Relaxed structures from a DFT study of H on Se's site in free-standing monolayer InSe

They can include metastable forms and reference structures, such as a clean host or a free molecule. Learned potentials proposed many of the starting structures, and made any amorphous part.

A slab (HIn72Se71, charge +2, net moment 1 μB), relaxed in r2SCAN+rVV10:
144
Lattice="24.0428 0 0 -12.0214 20.8217 0 0 0 21" pbc="T T F"
Se -0.024 2.299 7.72
Se 4.06 2.3 7.84
Se 20.003 2.293 7.84
Se 2.019 5.835 7.841
Se 9.984 19.646 7.84
Se 8.022 2.317 7.914
Se 12.017 2.32 7.92
Se 16.017 2.313 7.902
Se -2.006 5.785 7.863
Se 6.029 5.794 7.903
Se 10.022 5.783 7.928
Se 14.029 5.776 7.938
Se 18.037 5.778 7.915
Se -4.004 9.238 7.937
Se -0.006 9.262 7.892
Se 4.014 9.259 7.914
Se 8.015 9.258 7.93
Se -2.022 12.713 7.92
Se 1.995 12.711 7.937
Se 6.013 12.718 7.92
Se 10.013 12.732 7.94
Se -8.027 16.205 7.936
Se -4.026 16.184 7.92
Se 3.997 16.176 7.948
Se 8.008 16.185 7.902
Se 12.019 16.202 7.916
Se 5.981 19.647 7.884
Se -10.018 19.662 7.863
Se -6.008 19.655 7.891
Se -2.02 19.664 7.94
Se 16.039 9.249 7.986
Se 12.019 9.252 7.983
Se -6.013 12.723 7.954
Se 14.026 12.736 7.987
Se -0.023 16.18 7.974
Se 1.983 19.665 7.951
In 1.976 3.454 8.909
In 24.016 0.009 9.048
In 22.034 3.442 9.047
In -0.007 6.945 9.137
In -8.014 20.814 9.136
In 7.992 20.808 9.13
In 7.991 0.007 9.19
In 11.998 0.016 9.2
In 16.031 0.006 9.18
In 6.027 3.485 9.169
In 10.02 3.471 9.205
In 14.025 3.458 9.204
In 18.03 3.455 9.166
In 4.028 6.947 9.169
In 8.026 6.947 9.202
In 12.023 6.917 9.215
In 16.038 6.911 9.211
In 20.046 6.917 9.192
In -5.983 10.412 9.225
In -2 10.404 9.199
In 1.998 10.389 9.19
In 6.012 10.413 9.205
In 9.999 10.423 9.215
In 14.028 10.412 9.22
In -0.02 13.845 9.204
In -7.999 13.905 9.224
In -4.004 13.883 9.216
In 4.009 13.853 9.201
In 8.001 13.888 9.205
In 12.001 13.905 9.211
In -2.044 17.35 9.204
In 1.996 17.345 9.195
In 6.016 17.349 9.18
In -10.032 17.372 9.191
In -6.015 17.358 9.199
In 10.003 17.357 9.166
In 2.292 3.637 11.691
In 23.929 0.105 11.835
In 22.074 3.319 11.834
In 3.988 0.016 11.919
In 0.005 6.916 11.919
In 7.975 20.799 11.916
In 7.977 0.007 11.976
In 11.994 0.016 11.988
In 16.03 0.006 11.967
In 6.043 3.495 11.963
In 10.02 3.472 11.992
In 14.035 3.456 11.991
In 18.053 3.451 11.955
In -3.954 6.854 11.983
In 12.029 6.916 12.003
In 16.053 6.905 11.999
In 4.045 6.956 11.963
In 8.032 6.95 11.99
In -5.97 10.395 12.014
In -1.995 10.387 11.985
In 1.992 10.377 11.976
In 6.013 10.413 11.993
In 10.001 10.429 12.004
In 14.034 10.415 12.015
In -0.022 13.84 11.994
In 4.006 13.849 11.989
In -8.007 13.925 12.014
In -4.006 13.881 12.001
In 8.005 13.898 11.992
In 12.004 13.92 11.999
In 1.994 17.344 11.99
In 6.015 17.348 11.967
In -10.065 17.441 11.982
In -6.028 17.371 11.985
In -2.05 17.351 11.994
In 10.011 17.379 11.955
H -0.485 2.033 12.306
Se 3.953 2.342 13.201
Se 20.095 2.283 13.2
Se -1.907 5.598 13.181
Se 2.001 5.722 13.201
Se 0 9.191 13.249
Se 16.046 9.236 13.244
Se 12.017 9.251 13.242
Se 1.994 12.692 13.249
Se 14.019 12.748 13.244
Se -0.023 16.181 13.22
Se 4.007 16.182 13.227
Se -6.066 19.696 13.249
Se -2.036 19.673 13.246
Se 1.993 19.67 13.223
Se 6.005 19.661 13.238
Se 10.021 19.731 13.201
Se -10.13 19.841 13.181
Se 7.996 2.317 13.261
Se 12.021 2.317 13.274
Se 16.058 2.307 13.254
Se 18.068 5.744 13.26
Se 6.017 5.787 13.259
Se 10.017 5.78 13.277
Se 14.041 5.768 13.271
Se -3.969 9.178 13.257
Se 4.001 9.236 13.261
Se 8.01 9.255 13.276
Se -6.012 12.724 13.273
Se -2.017 12.693 13.28
Se 6.013 12.722 13.276
Se 10.012 12.746 13.269
Se -4.041 16.198 13.279
Se 8.023 16.224 13.255
Se 12.005 16.246 13.259
Se -8.061 16.265 13.257

A slab (HIn72Se71, charge +1), relaxed in r2SCAN+rVV10:
144
Lattice="24.0428 0 0 -12.0214 20.8217 0 0 0 21" pbc="T T F"
Se -0.025 2.298 7.723
Se 4.06 2.299 7.83
Se 19.999 2.29 7.839
Se 2.018 5.836 7.83
Se 9.979 19.644 7.838
Se 8.027 2.313 7.909
Se 12.02 2.311 7.917
Se 16.013 2.306 7.904
Se -2.011 5.786 7.861
Se 6.032 5.796 7.898
Se 10.031 5.788 7.922
Se 14.029 5.784 7.928
Se 18.029 5.783 7.911
Se -4.014 9.243 7.93
Se -0.008 9.266 7.888
Se 4.013 9.265 7.909
Se 8.025 9.263 7.922
Se 12.029 9.258 7.936
Se 16.029 9.254 7.938
Se -6.022 12.718 7.943
Se -2.017 12.72 7.918
Se 1.993 12.721 7.911
Se 6.008 12.724 7.917
Se 10.02 12.727 7.928
Se 14.025 12.725 7.938
Se -8.028 16.194 7.931
Se -4.018 16.185 7.918
Se -0.017 16.185 7.915
Se 3.986 16.18 7.906
Se 8.001 16.184 7.904
Se 12.02 16.192 7.911
Se 5.973 19.643 7.873
Se -10.02 19.658 7.861
Se -6.004 19.652 7.888
Se -2.012 19.657 7.911
Se 1.981 19.654 7.906
In 1.98 3.456 8.901
In 24.012 0.002 9.046
In 22.028 3.442 9.044
In -0.009 6.949 9.127
In -8.011 20.809 9.127
In 7.978 20.8 9.123
In 6.032 3.483 9.157
In 10.029 3.475 9.194
In 14.021 3.468 9.196
In 18.021 3.461 9.16
In 12.032 6.945 9.208
In 16.03 6.939 9.205
In 20.036 6.925 9.185
In 4.029 6.952 9.157
In 8.036 6.953 9.192
In -2.009 10.411 9.19
In 1.997 10.411 9.179
In 6.02 10.418 9.194
In 10.027 10.417 9.208
In 14.029 10.413 9.218
In 18.03 10.405 9.218
In -4.013 13.877 9.206
In -0.012 13.875 9.193
In 3.997 13.874 9.19
In 8.01 13.878 9.196
In 12.021 13.883 9.205
In 16.022 13.883 9.218
In -6.014 17.346 9.19
In -2.015 17.344 9.193
In 1.987 17.342 9.187
In 5.989 17.339 9.171
In 10.004 17.346 9.159
In 14.011 17.359 9.186
In -4.01 20.815 9.179
In -0.011 20.816 9.19
In 3.986 20.809 9.171
In 2.304 3.643 11.681
In 23.923 0.102 11.829
In 22.067 3.316 11.828
In 3.989 0.013 11.908
In 6.049 3.494 11.95
In 18.044 3.458 11.946
In 0.002 6.918 11.908
In 4.047 6.961 11.95
In 10.013 17.367 11.946
In 7.96 20.79 11.909
In 10.03 3.476 11.98
In 14.032 3.466 11.982
In 12.038 6.945 11.994
In 16.044 6.933 11.992
In 20.078 6.862 11.974
In 8.042 6.957 11.978
In -5.999 10.388 12.005
In -2.004 10.392 11.974
In 1.99 10.399 11.963
In 6.021 10.418 11.98
In 10.03 10.423 11.994
In 14.035 10.416 12.004
In -8.028 13.903 12.005
In -4.015 13.876 11.991
In -0.014 13.869 11.979
In 3.994 13.87 11.975
In 8.014 13.888 11.982
In 12.023 13.898 11.992
In -2.021 17.345 11.979
In 1.986 17.341 11.972
In 5.988 17.338 11.956
In -6.027 17.36 11.974
In 13.977 17.428 11.975
In -4.024 20.816 11.963
In -0.016 20.816 11.975
In 3.985 20.808 11.956
H -0.489 2.032 12.303
Se 3.957 2.341 13.192
Se 8.001 2.314 13.242
Se 16.053 2.3 13.235
Se 20.087 2.279 13.189
Se -1.91 5.599 13.168
Se 2.002 5.726 13.191
Se 6.02 5.789 13.242
Se -3.978 9.184 13.247
Se 0 9.196 13.231
Se 4 9.242 13.242
Se 1.991 12.702 13.249
Se 3.994 16.185 13.246
Se 8.015 16.222 13.235
Se -8.061 16.256 13.247
Se -6.061 19.693 13.231
Se -2.029 19.666 13.249
Se 1.989 19.658 13.246
Se 5.994 19.655 13.231
Se 10.014 19.726 13.19
Se -10.131 19.839 13.168
Se 12.023 2.308 13.256
Se 18.059 5.749 13.25
Se 10.026 5.784 13.262
Se 14.04 5.775 13.265
Se 16.037 9.241 13.277
Se 8.018 9.26 13.262
Se 12.027 9.257 13.272
Se -6.018 12.72 13.265
Se -2.011 12.701 13.258
Se 6.006 12.728 13.255
Se 10.018 12.742 13.265
Se 14.018 12.738 13.277
Se -4.031 16.199 13.258
Se -0.017 16.185 13.252
Se 12.005 16.235 13.251

A slab (HIn72Se71, charge +1), relaxed in r2SCAN+rVV10:
144
Lattice="24.0428 0 0 -12.0214 20.8217 0 0 0 21" pbc="T T F"
Se 0.021 2.299 7.722
Se 4.042 2.291 7.841
Se 19.98 2.299 7.829
Se -2.019 5.837 7.83
Se -9.982 19.645 7.838
Se 8.027 2.307 7.906
Se 12.021 2.311 7.918
Se 16.014 2.314 7.908
Se 2.01 5.787 7.862
Se 6.014 5.785 7.91
Se 10.013 5.785 7.929
Se 14.01 5.788 7.923
Se 18.009 5.797 7.897
Se 4.012 9.244 7.931
Se -4.014 9.265 7.909
Se 0.006 9.267 7.889
Se 8.012 9.254 7.94
Se 12.012 9.259 7.937
Se 16.016 9.264 7.922
Se -6.009 12.725 7.917
Se -1.994 12.722 7.913
Se 2.015 12.721 7.921
Se 6.02 12.719 7.945
Se 10.016 12.726 7.94
Se 14.021 12.728 7.928
Se -8.003 16.186 7.906
Se -3.988 16.181 7.909
Se 0.015 16.185 7.917
Se 4.015 16.185 7.921
Se 8.025 16.195 7.931
Se 12.022 16.192 7.91
Se -5.973 19.643 7.869
Se -1.983 19.654 7.908
Se 2.01 19.657 7.912
Se 6.002 19.652 7.889
Se 10.019 19.659 7.861
In -1.983 3.457 8.901
In 0.029 0.003 9.048
In 2.012 3.443 9.041
In 0.007 6.951 9.128
In -7.978 20.797 9.122
In 8.009 20.81 9.127
In 6.02 3.463 9.16
In 10.021 3.468 9.196
In 14.012 3.475 9.194
In 18.009 3.484 9.156
In 4.008 6.926 9.185
In 8.012 6.939 9.206
In 12.01 6.946 9.209
In 16.005 6.954 9.192
In 20.013 6.952 9.156
In -1.999 10.413 9.18
In 2.007 10.411 9.192
In 6.01 10.406 9.219
In 10.012 10.414 9.219
In 14.014 10.418 9.208
In 18.021 10.418 9.194
In -8.012 13.879 9.196
In -3.999 13.874 9.191
In 0.01 13.876 9.195
In 4.012 13.878 9.208
In 8.019 13.883 9.219
In 12.021 13.884 9.206
In -10.007 17.348 9.16
In -5.991 17.342 9.172
In -1.989 17.342 9.189
In 2.012 17.345 9.195
In 6.012 17.346 9.191
In 10.03 17.359 9.184
In -3.989 20.808 9.172
In 0.01 20.817 9.191
In 4.008 20.816 9.179
In 21.742 3.64 11.681
In 0.118 0.106 11.831
In 1.975 3.321 11.825
In 20.052 0.012 11.908
In 5.998 3.46 11.947
In 17.994 3.494 11.949
In -0.003 6.92 11.908
In 19.996 6.96 11.949
In -10.016 17.369 11.947
In -7.959 20.789 11.908
In 10.01 3.467 11.982
In 14.012 3.476 11.98
In 3.967 6.865 11.974
In 7.998 6.934 11.993
In 12.004 6.945 11.995
In 16 6.957 11.978
In -1.992 10.4 11.965
In 2.002 10.393 11.976
In 5.997 10.389 12.007
In 10.006 10.417 12.006
In 14.011 10.423 11.995
In 18.02 10.418 11.98
In -8.015 13.888 11.982
In -3.996 13.87 11.976
In 0.012 13.87 11.981
In 4.014 13.877 11.993
In 8.026 13.904 12.007
In 12.019 13.899 11.992
In -5.991 17.341 11.958
In -1.987 17.342 11.974
In 2.018 17.346 11.981
In 6.025 17.36 11.976
In 10.063 17.427 11.974
In -3.988 20.809 11.958
In 0.015 20.817 11.976
In 4.022 20.816 11.964
H 0.491 2.027 12.303
Se 3.953 2.28 13.186
Se 7.988 2.3 13.234
Se 16.041 2.314 13.241
Se 20.085 2.341 13.191
Se 1.911 5.601 13.167
Se -2.002 5.725 13.19
Se 18.023 5.789 13.241
Se -4.002 9.241 13.241
Se -0.002 9.197 13.232
Se 3.976 9.184 13.249
Se -8.017 16.223 13.234
Se -3.997 16.186 13.246
Se 8.059 16.257 13.248
Se -10.015 19.727 13.188
Se -5.996 19.656 13.236
Se -1.991 19.66 13.246
Se 6.06 19.694 13.231
Se 10.129 19.838 13.167
Se 12.019 2.309 13.257
Se 5.982 5.75 13.252
Se 10.002 5.775 13.266
Se 14.017 5.784 13.262
Se 8.004 9.242 13.278
Se 12.015 9.258 13.273
Se 16.023 9.26 13.262
Se -6.008 12.728 13.257
Se -1.994 12.702 13.251
Se 2.009 12.701 13.26
Se 6.018 12.721 13.268
Se 10.024 12.739 13.278
Se 14.024 12.742 13.265
Se 0.015 16.186 13.255
Se 4.03 16.2 13.26
Se 12.036 16.236 13.251
Se 2.028 19.666 13.251

A slab (HIn72Se71, net moment 1 μB), relaxed in r2SCAN+rVV10:
144
Lattice="24.0428 0 0 -12.0214 20.8217 0 0 0 21" pbc="T T F"
Se 4.068 2.296 7.766
Se 0.064 2.351 7.759
Se 2.017 5.844 7.765
Se 6.033 5.795 7.838
Se 8.043 2.312 7.858
Se 12.037 2.312 7.878
Se 16.037 2.309 7.888
Se 20.036 2.297 7.872
Se -1.997 5.769 7.886
Se 10.04 5.789 7.869
Se 14.042 5.785 7.892
Se 18.045 5.781 7.9
Se -4.007 9.233 7.911
Se -0.007 9.258 7.866
Se 4.019 9.279 7.853
Se 8.03 9.268 7.865
Se 12.038 9.262 7.889
Se 16.038 9.253 7.906
Se -6.019 12.719 7.914
Se -2.015 12.719 7.886
Se 1.995 12.725 7.873
Se 6.015 12.737 7.87
Se 10.028 12.736 7.884
Se 14.031 12.73 7.902
Se -8.031 16.205 7.908
Se -4.017 16.188 7.887
Se -0.011 16.189 7.882
Se 3.997 16.191 7.877
Se 8.012 16.203 7.878
Se 12.027 16.206 7.89
Se -10.025 19.678 7.879
Se -6.009 19.658 7.868
Se -2.007 19.659 7.878
Se 1.995 19.66 7.88
Se 5.994 19.657 7.874
Se 10.002 19.674 7.863
In 4.017 0.033 9.121
In 8.011 0.004 9.144
In -0.009 0.076 9.07
In -1.938 3.423 9.076
In 2.096 3.523 9.06
In 6.019 3.471 9.101
In 10.031 3.474 9.146
In 0.034 6.934 9.123
In 4.012 6.946 9.098
In 8.027 6.947 9.13
In 2.005 10.406 9.139
In 6.02 10.419 9.139
In 4.002 13.875 9.148
In 10.017 17.363 9.146
In 12.014 -0.001 9.154
In 14.032 3.468 9.162
In 18.044 3.463 9.159
In -3.988 6.918 9.185
In 12.033 6.944 9.159
In 16.04 6.937 9.176
In -6.003 10.403 9.187
In -1.998 10.406 9.162
In 10.027 10.418 9.154
In 14.034 10.416 9.175
In -8.017 13.892 9.184
In -4.008 13.881 9.172
In -0.007 13.875 9.155
In 8.016 13.887 9.152
In 12.025 13.892 9.167
In -2.013 17.349 9.158
In 1.993 17.346 9.154
In 5.999 17.345 9.152
In -10.029 17.379 9.178
In -6.013 17.359 9.162
In 3.996 20.814 9.157
In 7.996 20.809 9.152
In 7.989 0.011 11.93
In 11.999 -0.001 11.939
In 3.98 0.063 11.907
In 23.877 0.112 11.854
In 22.057 3.276 11.861
In 1.897 3.409 11.889
In 6.003 3.484 11.888
In 10.019 3.474 11.93
In 14.024 3.467 11.946
In 18.028 3.457 11.943
In 0.039 6.886 11.909
In 4.015 6.927 11.884
In 8.028 6.948 11.914
In 12.033 6.944 11.944
In -1.994 10.388 11.944
In 2.001 10.384 11.925
In 6.014 10.409 11.924
In 10.027 10.418 11.939
In -0.011 13.867 11.941
In 3.995 13.863 11.933
In 8.01 13.879 11.936
In -2.022 17.349 11.943
In 1.985 17.341 11.939
In 5.987 17.334 11.936
In 10.003 17.35 11.931
In -6.026 17.372 11.944
In 3.98 20.81 11.942
In 7.957 20.788 11.941
In -3.949 6.853 11.972
In 16.047 6.934 11.962
In -5.992 10.387 11.973
In 14.037 10.417 11.961
In -8.026 13.91 11.97
In -4.011 13.879 11.955
In 12.026 13.899 11.952
In -10.066 17.446 11.966
H -0.8 1.846 12.472
Se 8.005 2.328 13.19
Se 12.017 2.312 13.215
Se 16.026 2.302 13.22
Se 20.025 2.279 13.217
Se 4 2.359 13.172
Se -1.908 5.594 13.166
Se 2.041 5.756 13.17
Se 6.021 5.791 13.169
Se 10.022 5.789 13.205
Se 14.033 5.78 13.224
Se 18.05 5.758 13.236
Se -3.975 9.192 13.224
Se 0.003 9.202 13.195
Se 4.015 9.239 13.184
Se 16.035 9.247 13.241
Se 8.02 9.257 13.201
Se 12.026 9.258 13.221
Se -6.017 12.723 13.229
Se -2.009 12.704 13.222
Se 1.993 12.699 13.205
Se 6.008 12.72 13.207
Se 10.019 12.734 13.216
Se 14.021 12.735 13.237
Se -4.029 16.2 13.223
Se -0.018 16.184 13.214
Se 3.987 16.176 13.211
Se 8.003 16.195 13.21
Se 12.007 16.221 13.226
Se -8.055 16.255 13.22
Se 5.969 19.639 13.226
Se -6.057 19.693 13.197
Se -2.032 19.668 13.21
Se 1.978 19.655 13.216
Se 9.982 19.664 13.209
Se -10.138 19.844 13.158

A slab (HIn72Se71, net moment 1 μB), relaxed in r2SCAN+rVV10:
144
Lattice="24.0428 0 0 -12.0214 20.8217 0 0 0 21" pbc="T T F"
Se 0.023 2.368 7.738
Se 4.054 2.314 7.821
Se 19.988 2.282 7.827
Se -2.009 5.816 7.817
Se 2.033 5.802 7.827
Se 8.043 2.312 7.864
Se 12.029 2.311 7.875
Se 16.014 2.307 7.878
Se 6.036 5.804 7.867
Se 10.034 5.8 7.883
Se 14.028 5.796 7.889
Se 18.025 5.791 7.875
Se -4.016 9.255 7.899
Se 0.005 9.258 7.867
Se 4.024 9.263 7.893
Se 8.031 9.28 7.899
Se 12.03 9.28 7.908
Se 16.027 9.273 7.908
Se -6.022 12.734 7.921
Se -2.007 12.717 7.895
Se 2.007 12.718 7.896
Se 6.025 12.74 7.915
Se 10.027 12.755 7.922
Se 14.023 12.753 7.925
Se -8.028 16.218 7.918
Se -4.009 16.187 7.895
Se -0.001 16.182 7.896
Se 4.006 16.186 7.9
Se 8.03 16.222 7.928
Se 12.018 16.228 7.919
Se -10.015 19.7 7.893
Se -5.997 19.661 7.873
Se -1.999 19.655 7.887
Se 1.998 19.653 7.89
Se 5.998 19.655 7.89
Se 10.017 19.702 7.914
In 22.032 3.467 9.021
In 4.034 0.024 9.143
In 0.008 0.111 9.11
In 2.03 3.474 9.065
In 6.037 3.479 9.119
In 10.034 3.479 9.148
In 18.025 3.47 9.134
In 0.013 6.929 9.108
In 4.02 6.938 9.145
In 8.021 0.002 9.151
In 12.02 0 9.159
In 20.008 0.007 9.174
In 14.022 3.477 9.155
In -4 6.928 9.15
In 8.032 6.958 9.158
In 12.031 6.958 9.168
In 16.032 6.95 9.166
In -6.008 10.416 9.189
In -1.998 10.399 9.162
In 2.005 10.4 9.162
In 6.021 10.421 9.179
In 10.028 10.436 9.186
In 14.03 10.434 9.19
In -8.016 13.908 9.2
In -4.003 13.879 9.179
In -0.001 13.868 9.171
In 4.004 13.876 9.179
In 8.021 13.905 9.198
In 12.025 13.918 9.201
In -2.004 17.344 9.168
In 2 17.342 9.171
In -10.025 17.397 9.19
In -6.004 17.36 9.17
In 6 17.353 9.181
In 10.028 17.396 9.204
In 3.998 20.818 9.161
In 22.036 3.165 11.832
In 4.017 0.019 11.929
In 8.012 0 11.938
In -0.108 0.416 11.895
In 2.116 3.359 11.854
In 6.075 3.483 11.903
In 10.042 3.479 11.932
In 14.018 3.476 11.939
In 18 3.469 11.919
In 0 6.841 11.889
In 20.08 6.842 11.936
In 4.003 6.888 11.932
In 8.032 6.959 11.942
In -1.993 10.363 11.946
In 1.991 10.361 11.946
In -0.009 20.818 11.944
In 3.985 20.813 11.947
In 16.037 6.95 11.951
In 12.033 6.96 11.953
In -5.992 10.391 11.975
In 6.01 10.403 11.965
In 10.027 10.44 11.971
In 14.034 10.438 11.975
In -8.022 13.924 11.986
In -4.001 13.865 11.964
In -0.005 13.851 11.956
In 3.994 13.857 11.964
In 8.021 13.913 11.983
In 12.025 13.935 11.987
In -2.009 17.337 11.953
In 1.993 17.333 11.956
In 5.99 17.341 11.964
In -6.009 17.358 11.954
In 10.04 17.449 11.99
In -10.063 17.475 11.973
In 7.956 20.81 11.965
H 0.815 2.179 12.5
Se -1.948 5.544 13.102
Se -10.137 19.864 13.135
Se 4.107 2.324 13.209
Se 8.047 2.317 13.207
Se 12.025 2.312 13.22
Se 16.01 2.31 13.214
Se 19.965 2.3 13.227
Se 1.99 5.655 13.162
Se 6.033 5.781 13.203
Se 10.029 5.79 13.216
Se 14.032 5.787 13.221
Se 18.036 5.768 13.213
Se -3.982 9.176 13.211
Se -0.002 9.151 13.196
Se 4 9.205 13.213
Se 8.025 9.263 13.236
Se 12.029 9.269 13.239
Se 16.032 9.255 13.242
Se -6.013 12.723 13.236
Se -2.003 12.679 13.228
Se 1.993 12.676 13.227
Se 6.012 12.723 13.238
Se -4.013 16.184 13.232
Se -0.009 16.17 13.228
Se 3.991 16.171 13.238
Se 8.028 16.246 13.239
Se -8.049 16.268 13.227
Se 5.97 19.647 13.245
Se -6.017 19.673 13.22
Se -2.012 19.658 13.217
Se 1.986 19.653 13.223
Se 10.051 19.808 13.216
Se 10.026 12.754 13.253
Se 14.023 12.754 13.255
Se 12.022 16.257 13.262

A slab (HIn72Se71, net moment 1 μB), relaxed in r2SCAN+rVV10:
144
Lattice="24.0428 0 0 -12.0214 20.8217 0 0 0 21" pbc="T T F"
Se 0.075 2.337 7.755
Se 4.069 2.295 7.761
Se 6.029 5.796 7.844
Se 2.015 5.854 7.765
Se 8.041 2.318 7.861
Se 12.038 2.315 7.882
Se 16.044 2.311 7.888
Se 20.049 2.295 7.872
Se -1.986 5.769 7.888
Se 10.041 5.789 7.873
Se 14.046 5.784 7.896
Se 18.052 5.78 7.901
Se -4.002 9.23 7.917
Se -0.004 9.262 7.873
Se 4.021 9.283 7.854
Se 8.031 9.266 7.868
Se 12.042 9.259 7.893
Se 16.043 9.25 7.911
Se -6.015 12.716 7.919
Se -2.015 12.722 7.889
Se 1.994 12.729 7.876
Se 6.014 12.738 7.869
Se 10.029 12.731 7.885
Se 14.034 12.725 7.905
Se -8.029 16.2 7.908
Se -4.019 16.19 7.889
Se -0.014 16.193 7.884
Se 3.994 16.192 7.877
Se 8.01 16.199 7.875
Se 12.027 16.197 7.888
Se -10.025 19.667 7.864
Se -6.011 19.66 7.866
Se -2.01 19.663 7.879
Se 1.992 19.662 7.879
Se 5.993 19.656 7.868
Se 10.002 19.666 7.851
In 2.1 3.529 9.048
In 4.009 0.029 9.113
In 8.006 0.009 9.144
In -0.007 0.058 9.065
In -1.921 3.419 9.072
In 6.013 3.471 9.106
In 0.035 6.939 9.133
In 8.027 6.946 9.134
In 4.011 6.952 9.101
In 2.008 10.41 9.144
In 6.023 10.422 9.14
In 4.003 13.877 9.15
In 5.999 17.346 9.148
In 10.016 17.359 9.14
In 8 20.803 9.144
In 12.012 0 9.155
In 10.031 3.475 9.151
In 14.038 3.467 9.164
In 18.055 3.46 9.158
In -3.98 6.913 9.188
In 12.036 6.942 9.162
In 16.047 6.934 9.18
In -5.998 10.401 9.193
In -1.996 10.41 9.168
In 10.029 10.414 9.157
In 14.039 10.411 9.18
In -8.015 13.889 9.188
In -4.008 13.884 9.176
In -0.008 13.879 9.159
In 8.017 13.885 9.151
In 12.026 13.885 9.169
In 1.991 17.349 9.155
In -10.029 17.374 9.173
In -6.014 17.361 9.162
In -2.016 17.353 9.16
In 3.997 20.814 9.153
In 7.978 0.018 11.929
In 11.994 0 11.94
In 3.959 0.072 11.898
In 23.861 0.06 11.85
In 22.146 3.278 11.859
In 1.857 3.487 11.874
In 5.972 3.485 11.893
In 10.011 3.474 11.935
In 14.031 3.465 11.949
In 18.055 3.453 11.942
In 0.047 6.91 11.921
In 4.018 6.944 11.887
In 8.029 6.946 11.918
In 12.037 6.94 11.948
In -1.995 10.398 11.95
In 2.004 10.396 11.93
In 6.019 10.415 11.924
In 10.03 10.414 11.942
In -0.014 13.874 11.945
In 3.995 13.868 11.935
In 8.009 13.874 11.935
In 1.982 17.346 11.94
In 5.985 17.335 11.933
In 9.996 17.332 11.924
In -6.035 17.38 11.945
In -2.028 17.356 11.945
In 3.979 20.81 11.937
In 7.96 20.785 11.931
In -3.938 6.847 11.976
In 16.056 6.929 11.966
In -5.987 10.385 11.979
In 14.042 10.412 11.965
In -8.025 13.908 11.974
In -4.014 13.887 11.96
In 12.027 13.89 11.954
In 13.973 17.438 11.96
H -0.752 1.798 12.474
Se 7.985 2.334 13.189
Se 12.016 2.314 13.215
Se 16.043 2.301 13.214
Se 20.074 2.283 13.189
Se 3.94 2.374 13.157
Se -1.892 5.599 13.171
Se 2.048 5.798 13.198
Se 6.016 5.793 13.171
Se 10.023 5.789 13.209
Se 14.039 5.777 13.227
Se 18.06 5.752 13.238
Se -3.97 9.189 13.226
Se 0.004 9.223 13.204
Se 16.041 9.242 13.245
Se 4.02 9.253 13.19
Se 8.021 9.256 13.203
Se 12.029 9.255 13.225
Se -6.015 12.723 13.232
Se -2.012 12.714 13.227
Se 1.992 12.71 13.209
Se 6.006 12.723 13.21
Se 10.017 12.73 13.217
Se 14.023 12.73 13.24
Se -4.036 16.209 13.225
Se -0.023 16.192 13.216
Se 3.985 16.182 13.212
Se 7.996 16.188 13.208
Se 12.004 16.213 13.223
Se -8.059 16.254 13.22
Se 5.97 19.643 13.221
Se 9.965 19.637 13.211
Se -6.075 19.707 13.191
Se -2.041 19.675 13.21
Se 1.975 19.66 13.215
Se -10.143 19.831 13.157
